Relaxed surfaces of LiIn2SbTe2 (I-4m2)

Miller indices refer to the conventional cell with roughly a = 4.5 Å, c = 19.4 Å. A slab's termination, or an adsorbate's site, needn't be the most stable one. Unless it was free, the lattice is the bulk crystal's, which may come from another functional.

A (001) slab (8 In, 4 Li, 4 Sb and 8 Te atoms), relaxed in r2SCAN+rVV10:
24
Lattice="6.4251 0 0 0 6.4251 0 0 0 33.6744" pbc="T T F"
Li 0 0 8.001
Te 1.779 1.779 8.661
Te 4.646 4.646 8.661
In 3.213 0 10.349
In 0 3.213 10.349
Sb 4.839 1.587 12.001
Sb 1.587 4.839 12.001
In 3.213 3.213 13.612
In 0 0 13.68
Te 1.621 1.621 15.322
Te 4.804 4.804 15.322
Li 3.213 0 16.837
Li 0 3.213 16.837
Te 4.833 1.592 18.352
Te 1.592 4.833 18.352
In 3.213 3.213 19.994
In 0 0 20.063
Sb 1.626 1.626 21.673
Sb 4.799 4.799 21.673
In 3.213 0 23.325
In 0 3.213 23.325
Te 4.992 1.433 25.014
Te 1.433 4.992 25.014
Li 3.213 3.213 25.674

A (116) slab (10 In, 5 Li, 5 Sb and 10 Te atoms), relaxed in r2SCAN+rVV10:
30
Lattice="6.4251 0 0 0 13.6506 0 0 0 23.5787" pbc="T T F"
Sb 4.676 6.925 6.886
Te 4.935 11.384 7.011
Te 4.669 2.326 7.089
Li 6.188 0.049 7.511
In 5.992 4.669 7.789
In 6.142 9.125 7.808
Li 3.472 11.426 9.304
In 3.377 6.864 9.419
Te 1.695 13.552 9.398
In 3.251 2.224 9.516
Sb 1.704 4.578 9.572
Te 1.819 9.21 9.621
Te 4.874 11.31 11.733
In 0.084 13.597 11.709
Sb 4.918 2.289 11.789
Te 4.874 6.919 11.846
Li 0.144 9.114 11.789
In 0.084 4.632 11.87
Sb 1.704 0 14.007
Te 1.819 9.018 13.957
In 3.251 2.354 14.063
Te 1.695 4.677 14.181
In 3.377 11.365 14.16
Li 3.472 6.803 14.275
In 6.142 9.104 15.771
In 5.992 13.559 15.79
Li 6.188 4.529 16.068
Te 4.669 2.252 16.489
Te 4.935 6.845 16.568
Sb 4.676 11.304 16.692

A (100) slab (10 In, 5 Li, 5 Sb and 10 Te atoms), relaxed in r2SCAN+rVV10:
30
Lattice="4.5432 0 0 0 19.3344 0 0 0 23.4264" pbc="T T F"
Sb 2.272 14.572 6.841
Te 2.272 1.703 6.945
Te 2.272 8.057 6.878
Li 0 0.358 7.408
In 0 6.649 7.706
In 0 13.252 7.754
In 2.272 2.92 9.335
Li 2.272 9.574 9.325
In 2.272 16.017 9.297
Te 0 17.703 9.359
Te 0 11.067 9.486
Sb 0 4.626 9.553
Te 2.272 1.396 11.713
In 0 6.416 11.713
Te 2.272 8.124 11.713
In 0 12.822 11.713
Sb 2.272 14.482 11.713
Li 0 19.142 11.713
Sb 0 4.626 13.873
Te 0 11.067 13.94
In 2.272 2.92 14.091
Li 2.272 9.574 14.102
In 2.272 16.017 14.129
Te 0 17.703 14.067
In 0 6.649 15.721
In 0 13.252 15.672
Li 0 0.358 16.018
Te 2.272 1.703 16.482
Te 2.272 8.057 16.548
Sb 2.272 14.572 16.586

A (001) slab (12 In, 6 Li, 6 Sb and 12 Te atoms), relaxed in r2SCAN+rVV10 with the first 14 atoms held:
36
Lattice="6.4251 0 0 0 6.4251 0 0 0 43.3416" pbc="T T F"
Li 3.213 0 16.837
Li 0 3.213 16.837
Te 4.819 1.606 18.35
Te 1.606 4.819 18.35
In 0 0 20.026
In 3.213 3.213 20.026
Sb 1.606 1.606 21.671
Sb 4.819 4.819 21.671
In 3.213 0 23.315
In 0 3.213 23.315
Te 4.819 1.606 24.991
Te 1.606 4.819 24.991
Li 0 0 26.504
Li 3.213 3.213 26.504
Li 0 0 8.001
Te 1.779 1.779 8.661
Te 4.646 4.646 8.661
In 3.213 0 10.349
In 0 3.213 10.349
Sb 4.839 1.587 12.001
Sb 1.587 4.839 12.001
In 3.213 3.213 13.612
In 0 0 13.68
Te 1.621 1.621 15.322
Te 4.804 4.804 15.322
Te 1.621 1.592 28.019
Te 4.804 4.833 28.019
In 3.213 0 29.73
In 0 3.213 29.662
Sb 4.839 1.626 31.34
Sb 1.587 4.799 31.34
In 0 0 32.992
In 3.213 3.213 32.992
Te 1.779 1.433 34.681
Te 4.646 4.992 34.681
Li 0 3.213 35.341
